Relaxed structures from a DFT study of interstitial O at the 90° Shockley partial in Si (Fd-3m)

They can include metastable forms and reference structures, such as a clean host or a free molecule. Learned potentials proposed many of the starting structures, and made any amorphous part.

The defect in the dipole's cell (OSi576), relaxed in r2SCAN:
577
Lattice="18.8433 -18.9121 -0.0004 21.0148 18.9121 -0.0003 0 0 15.3992" pbc="T T T"
Si 16.432 -13.021 0.03
Si 23.083 -12.991 0.043
Si 18.651 -12.223 0.029
Si 25.255 -12.154 0.039
Si 11.923 -9.873 0.021
Si 7.478 -6.654 0.047
Si 9.709 -5.792 0.043
Si 32.926 6.632 0.035
Si 26.25 9.062 0.003
Si 21.79 9.843 0
Si 28.49 9.861 0.032
Si 15.179 12.165 0.043
Si 21.766 12.202 0.035
Si 23.979 12.995 0.043
Si 21.009 -16.156 0.089
Si 16.514 -15.383 0.056
Si 9.702 -3.375 0.064
Si 31.776 -2.835 0.112
Si 5.081 -2.748 0.1
Si 37.93 -0.419 0.128
Si 35.308 2.7 0.058
Si 8.647 2.901 0.127
Si 30.621 3.436 0.107
Si 4.341 3.569 0.095
Si 30.672 5.83 0.066
Si 17.371 12.946 0.055
Si 17.307 15.28 0.12
Si 23.888 15.354 0.081
Si 19.455 16.141 0.085
Si 35.638 0.344 0.151
Si 2.502 0.401 0.177
Si 4.755 -0.392 0.251
Si 31.134 -0.593 0.514
Si 9.097 0.623 0.525
Si 11.362 0.631 1.424
Si 28.939 -0.642 1.523
Si 15.738 -0.4 1.698
Si 19.884 -3.552 1.844
Si 26.398 -3.612 1.841
Si 13.15 -3.48 1.823
Si 28.603 -2.929 1.829
Si 15.448 -2.747 1.824
Si 22.115 -2.746 1.846
Si 22.326 -0.391 1.818
Si 17.997 0.389 1.768
Si 24.546 0.422 1.813
Si 18.274 2.738 1.826
Si 11.772 2.914 1.786
Si 20.509 3.542 1.844
Si 13.985 3.599 1.808
Si 14.048 5.939 1.848
Si 15.287 -9.855 1.922
Si 21.937 -9.855 1.92
Si 28.52 -9.79 1.874
Si 17.518 -9.068 1.915
Si 24.132 -9.048 1.915
Si 30.736 -6.778 1.873
Si 17.552 -6.704 1.879
Si 24.149 -6.708 1.881
Si 13.086 -5.863 1.876
Si 19.783 -5.911 1.877
Si 26.353 -5.942 1.864
Si 24.917 2.761 1.865
Si 27.206 3.523 1.891
Si 20.625 5.9 1.877
Si 27.307 5.892 1.911
Si 16.255 6.701 1.872
Si 22.856 6.697 1.888
Si 9.685 6.806 1.865
Si 16.282 9.044 1.912
Si 22.899 9.058 1.921
Si 11.903 9.817 1.874
Si 18.486 9.828 1.925
Si 25.129 9.849 1.933
Si 17.672 -16.16 1.99
Si 19.874 -15.361 1.998
Si 13.08 -13.036 1.963
Si 19.774 -13.006 1.96
Si 15.307 -12.227 1.952
Si 21.973 -12.208 1.959
Si 10.812 -9.038 1.951
Si 10.83 -6.631 1.954
Si 32.912 -5.968 1.96
Si 6.325 -5.885 1.978
Si 32.85 -3.631 2.023
Si 6.258 -3.514 2.012
Si 34.993 -2.781 2.007
Si 8.477 -2.649 2.024
Si 31.924 2.677 2.012
Si 5.442 2.77 2.029
Si 34.161 3.503 1.987
Si 7.568 3.666 2.039
Si 7.507 5.997 1.97
Si 29.568 6.653 1.98
Si 29.599 9.048 1.966
Si 18.463 12.174 1.971
Si 25.114 12.218 1.963
Si 20.652 12.993 1.964
Si 20.561 15.35 2.006
Si 22.752 16.148 2.012
Si 1.409 -0.406 2.078
Si 34.573 -0.44 2.117
Si 39.002 0.393 2.051
Si 5.824 0.424 2.195
Si 32.279 0.335 2.311
Si 8.1 -0.31 2.384
Si 12.375 -0.306 3.419
Si 28 0.315 3.506
Si 14.665 0.405 3.598
Si 12.03 -2.649 3.74
Si 19.045 -0.406 3.717
Si 25.712 -0.399 3.652
Si 21.284 0.406 3.744
Si 14.988 2.75 3.726
Si 10.772 3.764 3.737
Si 18.633 -9.851 3.845
Si 25.223 -9.824 3.844
Si 14.166 -9.06 3.844
Si 20.848 -9.056 3.841
Si 27.421 -9.047 3.804
Si 14.195 -6.678 3.807
Si 20.879 -6.698 3.807
Si 27.423 -6.728 3.792
Si 29.644 -6.048 3.792
Si 16.448 -5.911 3.8
Si 23.093 -5.893 3.803
Si 29.646 -3.744 3.768
Si 16.544 -3.548 3.759
Si 23.189 -3.537 3.772
Si 18.802 -2.759 3.767
Si 25.409 -2.746 3.758
Si 28.371 2.662 3.769
Si 21.581 2.755 3.775
Si 17.21 3.534 3.753
Si 23.836 3.557 3.792
Si 17.318 5.89 3.791
Si 23.954 5.916 3.817
Si 10.777 6.07 3.779
Si 12.996 6.747 3.779
Si 19.535 6.684 3.806
Si 26.205 6.694 3.836
Si 19.578 9.039 3.843
Si 13 9.068 3.801
Si 15.197 9.841 3.837
Si 21.788 9.844 3.848
Si 21.003 -16.155 3.93
Si 16.545 -15.363 3.916
Si 16.448 -13.002 3.883
Si 23.08 -12.993 3.89
Si 18.664 -12.212 3.881
Si 25.252 -12.157 3.888
Si 11.927 -9.861 3.876
Si 7.479 -6.65 3.9
Si 9.712 -5.793 3.892
Si 9.705 -3.376 3.912
Si 5.084 -2.745 3.946
Si 35.345 2.744 3.924
Si 30.71 3.38 3.92
Si 4.337 3.567 3.94
Si 30.705 5.797 3.898
Si 32.943 6.651 3.888
Si 26.25 9.069 3.86
Si 28.49 9.868 3.888
Si 15.168 12.177 3.879
Si 21.767 12.203 3.88
Si 17.349 12.991 3.882
Si 23.979 12.998 3.89
Si 17.253 15.344 3.925
Si 23.891 15.357 3.927
Si 19.43 16.153 3.926
Si 31.776 -2.874 3.97
Si 37.935 -0.404 3.983
Si 2.495 0.402 4.001
Si 35.661 0.384 4.018
Si 8.647 2.902 3.977
Si 4.752 -0.39 4.087
Si 31.326 -0.593 4.36
Si 9.103 0.625 4.372
Si 29.068 -0.606 5.335
Si 11.365 0.632 5.273
Si 15.727 -0.399 5.555
Si 22.402 -0.391 5.642
Si 17.982 0.392 5.631
Si 24.666 0.403 5.604
Si 11.773 2.916 5.637
Si 28.52 -9.791 5.727
Si 30.741 -6.779 5.728
Si 17.558 -6.698 5.73
Si 24.166 -6.692 5.732
Si 13.086 -5.861 5.728
Si 19.791 -5.906 5.728
Si 26.373 -5.919 5.715
Si 26.437 -3.581 5.686
Si 13.148 -3.479 5.675
Si 19.896 -3.547 5.695
Si 28.654 -2.89 5.673
Si 15.445 -2.747 5.677
Si 22.131 -2.74 5.695
Si 18.266 2.74 5.68
Si 24.959 2.75 5.696
Si 20.5 3.543 5.699
Si 27.261 3.488 5.703
Si 13.985 3.603 5.66
Si 14.046 5.944 5.703
Si 20.622 5.898 5.728
Si 27.329 5.869 5.744
Si 16.255 6.702 5.718
Si 22.85 6.702 5.741
Si 9.684 6.805 5.716
Si 11.904 9.817 5.728
Si 17.698 -16.148 5.845
Si 13.089 -13.025 5.818
Si 19.787 -12.996 5.812
Si 15.317 -12.218 5.806
Si 21.984 -12.199 5.81
Si 15.293 -9.847 5.774
Si 21.947 -9.845 5.771
Si 17.524 -9.061 5.767
Si 10.815 -9.032 5.804
Si 24.143 -9.035 5.766
Si 10.83 -6.627 5.806
Si 32.922 -5.976 5.815
Si 6.325 -5.878 5.825
Si 34.18 3.515 5.846
Si 7.506 5.998 5.82
Si 29.59 6.632 5.812
Si 16.282 9.045 5.753
Si 29.607 9.036 5.808
Si 22.898 9.062 5.77
Si 18.481 9.843 5.763
Si 25.126 9.856 5.783
Si 18.454 12.196 5.796
Si 25.115 12.223 5.811
Si 20.651 12.994 5.805
Si 20.557 15.35 5.838
Si 19.894 -15.351 5.851
Si 32.866 -3.643 5.879
Si 6.261 -3.509 5.858
Si 35.004 -2.769 5.861
Si 8.48 -2.648 5.871
Si 1.439 -0.402 5.916
Si 39.05 0.406 5.881
Si 31.955 2.655 5.874
Si 5.438 2.771 5.877
Si 7.565 3.666 5.888
Si 22.751 16.149 5.852
Si 34.636 -0.42 5.993
Si 5.828 0.426 6.032
Si 8.102 -0.309 6.226
Si 32.349 0.315 6.23
Si 12.366 -0.305 7.272
Si 28.075 0.323 7.351
Si 25.77 -0.392 7.497
Si 14.654 0.405 7.451
Si 27.434 -6.716 7.644
Si 29.654 -6.033 7.646
Si 16.452 -5.908 7.65
Si 29.668 -3.727 7.624
Si 16.549 -3.544 7.608
Si 23.21 -3.527 7.62
Si 18.81 -2.756 7.614
Si 25.435 -2.734 7.606
Si 12.026 -2.649 7.591
Si 19.075 -0.405 7.555
Si 21.332 0.402 7.57
Si 14.985 2.749 7.577
Si 28.396 2.67 7.619
Si 21.594 2.753 7.614
Si 17.205 3.539 7.606
Si 23.851 3.548 7.619
Si 10.769 3.765 7.588
Si 17.315 5.896 7.642
Si 10.776 6.071 7.631
Si 12.992 6.755 7.634
Si 16.461 -12.991 7.735
Si 23.085 -12.987 7.742
Si 18.675 -12.203 7.732
Si 25.257 -12.15 7.74
Si 11.931 -9.855 7.728
Si 18.641 -9.843 7.697
Si 25.229 -9.816 7.696
Si 14.17 -9.055 7.696
Si 20.856 -9.048 7.692
Si 27.426 -9.037 7.655
Si 14.198 -6.674 7.658
Si 20.889 -6.69 7.657
Si 7.477 -6.648 7.744
Si 23.105 -5.884 7.653
Si 9.71 -5.791 7.743
Si 30.716 5.802 7.745
Si 23.96 5.91 7.656
Si 19.533 6.687 7.651
Si 26.211 6.686 7.665
Si 32.952 6.658 7.742
Si 19.577 9.041 7.679
Si 12.997 9.079 7.66
Si 26.252 9.064 7.7
Si 15.204 9.829 7.684
Si 21.788 9.845 7.695
Si 28.489 9.87 7.724
Si 15.186 12.159 7.723
Si 21.769 12.203 7.723
Si 17.363 12.983 7.725
Si 23.981 12.998 7.737
Si 21.012 -16.15 7.785
Si 16.567 -15.35 7.769
Si 9.701 -3.374 7.764
Si 31.808 -2.887 7.835
Si 5.086 -2.745 7.792
Si 38.023 -0.401 7.813
Si 2.531 0.41 7.837
Si 35.788 0.405 7.836
Si 35.373 2.753 7.775
Si 8.643 2.903 7.827
Si 30.734 3.386 7.768
Si 4.343 3.573 7.793
Si 17.28 15.334 7.763
Si 23.895 15.356 7.769
Si 19.453 16.149 7.768
Si 4.773 -0.388 7.93
Si 9.09 0.624 8.225
Si 31.395 -0.61 8.268
Si 11.354 0.631 9.125
Si 29.125 -0.588 9.211
Si 15.734 -0.399 9.397
Si 24.69 0.404 9.445
Si 26.455 -3.567 9.539
Si 13.148 -3.479 9.525
Si 19.903 -3.543 9.542
Si 28.673 -2.863 9.527
Si 15.445 -2.746 9.525
Si 22.141 -2.736 9.541
Si 22.42 -0.388 9.486
Si 17.993 0.391 9.466
Si 18.274 2.741 9.524
Si 24.953 2.754 9.536
Si 11.769 2.913 9.487
Si 20.509 3.545 9.54
Si 27.242 3.502 9.531
Si 13.982 3.6 9.509
Si 15.298 -9.842 9.625
Si 21.952 -9.839 9.623
Si 28.524 -9.78 9.58
Si 17.528 -9.057 9.617
Si 24.149 -9.027 9.617
Si 17.561 -6.695 9.579
Si 24.176 -6.683 9.583
Si 30.742 -6.743 9.595
Si 13.085 -5.861 9.578
Si 19.794 -5.902 9.576
Si 26.384 -5.906 9.567
Si 14.047 5.939 9.55
Si 20.624 5.902 9.573
Si 27.321 5.879 9.583
Si 16.253 6.704 9.573
Si 22.856 6.697 9.584
Si 29.575 6.658 9.638
Si 9.686 6.813 9.569
Si 16.282 9.048 9.61
Si 22.899 9.059 9.617
Si 29.6 9.052 9.647
Si 11.902 9.844 9.587
Si 18.489 9.825 9.606
Si 25.128 9.849 9.629
Si 18.472 12.169 9.63
Si 17.702 -16.148 9.703
Si 19.897 -15.347 9.707
Si 13.104 -13.019 9.67
Si 19.79 -12.992 9.665
Si 15.326 -12.211 9.658
Si 21.987 -12.194 9.662
Si 10.813 -9.032 9.654
Si 10.829 -6.626 9.657
Si 32.947 -6 9.658
Si 6.323 -5.883 9.675
Si 32.917 -3.68 9.719
Si 6.255 -3.511 9.71
Si 35.046 -2.786 9.696
Si 8.474 -2.648 9.724
Si 39.134 0.418 9.703
Si 31.983 2.682 9.723
Si 5.441 2.773 9.73
Si 34.205 3.523 9.701
Si 7.568 3.669 9.74
Si 7.509 6.002 9.672
Si 25.113 12.219 9.66
Si 20.662 12.987 9.652
Si 20.579 15.34 9.679
Si 22.767 16.148 9.697
Si 1.494 -0.399 9.752
Si 34.803 -0.42 9.778
Si 5.815 0.426 9.895
Si 32.575 0.374 9.994
Si 8.092 -0.31 10.084
Si 12.37 -0.305 11.12
Si 28.095 0.349 11.22
Si 25.783 -0.392 11.348
Si 14.661 0.404 11.296
Si 12.026 -2.649 11.44
Si 19.068 -0.405 11.395
Si 21.32 0.403 11.403
Si 14.989 2.749 11.425
Si 28.356 2.7 11.449
Si 10.77 3.764 11.438
Si 18.636 -9.849 11.547
Si 25.24 -9.801 11.546
Si 14.164 -9.061 11.546
Si 20.852 -9.05 11.542
Si 27.439 -9.01 11.507
Si 14.196 -6.678 11.508
Si 20.886 -6.692 11.506
Si 27.457 -6.679 11.499
Si 16.449 -5.911 11.498
Si 23.102 -5.883 11.502
Si 29.67 -5.94 11.512
Si 29.696 -3.602 11.508
Si 16.547 -3.547 11.455
Si 23.211 -3.527 11.47
Si 18.807 -2.757 11.459
Si 25.439 -2.732 11.458
Si 21.594 2.754 11.461
Si 17.211 3.537 11.452
Si 23.853 3.546 11.468
Si 17.319 5.893 11.491
Si 23.96 5.909 11.506
Si 10.778 6.07 11.479
Si 12.996 6.749 11.48
Si 19.536 6.689 11.503
Si 26.212 6.681 11.517
Si 19.577 9.045 11.536
Si 13.003 9.071 11.502
Si 15.203 9.837 11.544
Si 21.79 9.843 11.546
Si 21.013 -16.151 11.639
Si 16.547 -15.364 11.631
Si 16.452 -13.005 11.589
Si 23.09 -12.982 11.593
Si 18.668 -12.209 11.586
Si 25.262 -12.14 11.59
Si 11.928 -9.862 11.578
Si 7.476 -6.652 11.596
Si 9.708 -5.791 11.593
Si 9.7 -3.374 11.614
Si 5.081 -2.746 11.648
Si 38.146 -0.409 11.628
Si 35.961 0.392 11.628
Si 35.356 2.707 11.639
Si 30.658 3.451 11.559
Si 4.345 3.575 11.645
Si 30.691 5.842 11.563
Si 32.938 6.647 11.586
Si 26.251 9.061 11.551
Si 28.489 9.864 11.578
Si 15.188 12.171 11.592
Si 21.767 12.202 11.579
Si 17.386 12.94 11.557
Si 23.979 12.997 11.59
Si 17.328 15.271 11.577
Si 23.889 15.356 11.627
Si 19.483 16.134 11.609
Si 31.89 -2.865 11.651
Si 2.502 0.404 11.719
Si 8.645 2.902 11.677
Si 4.755 -0.39 11.798
Si 32.154 -0.575 12.109
Si 9.093 0.623 12.076
Si 11.359 0.63 12.974
O 33.439 -0.316 13.115
Si 15.736 -0.4 13.246
Si 22.39 -0.392 13.321
Si 28.763 -0.417 13.314
Si 17.995 0.39 13.314
Si 24.648 0.402 13.283
Si 11.772 2.913 13.336
Si 28.528 -9.781 13.424
Si 30.756 -6.753 13.424
Si 17.546 -6.715 13.428
Si 24.172 -6.678 13.432
Si 13.084 -5.861 13.427
Si 19.78 -5.916 13.424
Si 26.379 -5.891 13.419
Si 19.89 -3.554 13.387
Si 13.148 -3.479 13.373
Si 26.457 -3.545 13.401
Si 28.665 -2.782 13.425
Si 15.446 -2.747 13.373
Si 22.125 -2.743 13.385
Si 18.274 2.74 13.374
Si 24.946 2.749 13.392
Si 20.51 3.543 13.39
Si 27.239 3.493 13.402
Si 13.986 3.599 13.358
Si 14.049 5.938 13.399
Si 20.625 5.901 13.424
Si 27.32 5.872 13.442
Si 16.257 6.701 13.422
Si 22.856 6.697 13.435
Si 9.688 6.813 13.415
Si 11.91 9.836 13.422
Si 19.787 -12.998 13.514
Si 15.266 -12.277 13.503
Si 21.984 -12.196 13.511
Si 15.267 -9.887 13.473
Si 21.95 -9.841 13.471
Si 17.503 -9.086 13.465
Si 10.81 -9.034 13.502
Si 24.147 -9.025 13.466
Si 10.828 -6.628 13.505
Si 32.943 -5.955 13.528
Si 6.323 -5.884 13.527
Si 35.155 -2.922 13.546
Si 35.004 -0.598 13.494
Si 34.042 3.353 13.536
Si 34.039 5.78 13.51
Si 7.51 6.002 13.52
Si 29.577 6.64 13.504
Si 16.285 9.044 13.462
Si 29.6 9.04 13.504
Si 22.899 9.059 13.469
Si 18.486 9.836 13.468
Si 25.128 9.849 13.48
Si 18.463 12.185 13.505
Si 25.112 12.218 13.512
Si 20.657 12.987 13.511
Si 20.565 15.341 13.548
Si 17.698 -16.157 13.554
Si 19.893 -15.354 13.556
Si 32.929 -3.615 13.598
Si 6.255 -3.513 13.562
Si 8.474 -2.649 13.575
Si 1.443 -0.404 13.645
Si 39.055 0.397 13.623
Si 31.666 2.662 13.555
Si 5.441 2.772 13.581
Si 7.568 3.669 13.589
Si 22.755 16.146 13.561
Si 5.817 0.425 13.749
Si 30.886 0.409 13.765
Si 8.094 -0.31 13.935
Si 12.373 -0.306 14.969
Si 14.664 0.404 15.146
Si 19.068 -0.407 15.246
Si 27.73 0.377 15.224
Si 27.426 -6.721 15.34
Si 29.644 -6.037 15.337
Si 16.447 -5.914 15.347
Si 29.657 -3.73 15.327
Si 16.547 -3.549 15.304
Si 23.174 -3.547 15.32
Si 18.806 -2.76 15.309
Si 25.386 -2.753 15.317
Si 12.028 -2.649 15.29
Si 25.537 -0.397 15.28
Si 21.319 0.402 15.259
Si 14.99 2.748 15.275
Si 21.591 2.753 15.314
Si 17.212 3.535 15.303
Si 23.847 3.548 15.323
Si 10.771 3.764 15.286
Si 17.319 5.892 15.342
Si 10.777 6.07 15.327
Si 12.995 6.748 15.327
Si 13 9.07 15.348
Si 18.625 -9.862 15.394
Si 25.226 -9.82 15.393
Si 14.159 -9.067 15.392
Si 20.84 -9.063 15.389
Si 27.422 -9.041 15.351
Si 14.194 -6.683 15.355
Si 20.87 -6.705 15.354
Si 23.082 -5.899 15.352
Si 28.288 2.694 15.371
Si 23.959 5.91 15.358
Si 19.536 6.688 15.354
Si 26.211 6.684 15.372
Si 19.577 9.044 15.39
Si 15.2 9.833 15.391
